Relaxed surfaces of Rb5Mn2O12 (C2/m)

Miller indices refer to the conventional cell with roughly a = 10.5 Å, b = 6.1 Å, c = 13.2 Å, beta = 122.0°. A slab's termination, or an adsorbate's site, needn't be the most stable one. Unless it was free, the lattice is the bulk crystal's, which may come from another functional.

A (001) slab (2 Mn, 12 O and 5 Rb atoms, net moment 5.9 μB), relaxed in r2SCAN with the first 7 atoms held:
19
Lattice="6.0429 0 0 -3.0215 5.4136 0 0 0 24.3861" pbc="T T F"
O -1.691 3.723 10.626
O 1.691 3.723 10.626
Rb 3.021 0.699 10.812
Rb 0 2.307 12.193
Rb 3.021 3.916 13.574
O 1.691 0.891 13.761
O 4.352 0.891 13.761
O 2.4 0.626 7.693
O 3.643 0.626 7.693
Rb 0 2.85 8.32
O 3.021 3.76 8.312
Mn 3.021 4.326 9.829
O 0 0.558 9.975
O 0 4.057 14.411
Mn 3.021 0.289 14.557
O 3.021 0.855 16.074
Rb 0 1.765 16.066
O 2.4 3.989 16.693
O 3.643 3.989 16.693
